Relaxed crystal structures

Bi3SiO7 (P63), relaxed in r2SCAN:
{"group": "P6_3", "cell": {"a": 8.126, "c": 5.351}, "sites": [["Bi", "6c", 0.0973, 0.3429, 0], ["Si", "2b", "1/3", "2/3", 0.5251], ["O", "2b", "1/3", "2/3", 0.2198], ["O", "6c", 0.0841, 0.2425, 0.3739], ["O", "6c", 0.1205, 0.5891, 0.6467]]}

La2IrO6 (P21/c), relaxed in PBEsol:
{"group": "P2_1/c", "cell": {"a": 5.41, "b": 6.283, "c": 8.917, "beta": 122.22}, "sites": [["La", "4e", 0.2819, 0.0937, 0.7449], ["Ir", "2a", 0, 0, 0], ["O", "4e", 0.1175, 0.0474, 0.2418], ["O", "4e", 0.1986, 0.7281, 0.0638], ["O", "4e", 0.3485, 0.1484, 0.0474]]}

Gd2NiRu3 (R-3m), relaxed in r2SCAN:
{"group": "R-3m", "cell": {"a": 5.229, "c": 13.07}, "sites": [["Gd", "6c", 0, 0, 0.377], ["Ni", "3a", 0, 0, 0], ["Ru", "9d", 0.5, 0, 0.5]]}

Nb2Cr4Si5 (Ibam), relaxed in r2SCAN:
{"group": "Ibam", "cell": {"a": 7.502, "b": 15.818, "c": 4.86}, "sites": [["Nb", "8j", 0.1211, 0.1423, 0], ["Cr", "8g", 0, 0.3085, 0.25], ["Cr", "8j", 0.2445, 0.4388, 0], ["Si", "4a", 0, 0, 0.25], ["Si", "8j", 0.0786, 0.564, 0], ["Si", "8j", 0.2065, 0.7876, 0]]}

Nb2Cr4Si5 (Ibam), no spin, relaxed in r2SCAN:
{"group": "Ibam", "cell": {"a": 7.46, "b": 15.686, "c": 4.816}, "sites": [["Nb", "8j", 0.1198, 0.1409, 0], ["Cr", "8g", 0, 0.3077, 0.25], ["Cr", "8j", 0.2445, 0.4392, 0], ["Si", "4a", 0, 0, 0.25], ["Si", "8j", 0.0766, 0.5647, 0], ["Si", "8j", 0.2088, 0.7882, 0]]}

Gd2NiRu3 (P63/mmc), relaxed in r2SCAN:
{"group": "P6_3/mmc", "cell": {"a": 5.223, "c": 8.779}, "sites": [["Gd", "4f", "1/3", "2/3", 0.0701], ["Ni", "2a", 0, 0, 0], ["Ru", "6h", 0.8311, 0.6622, 0.25]]}
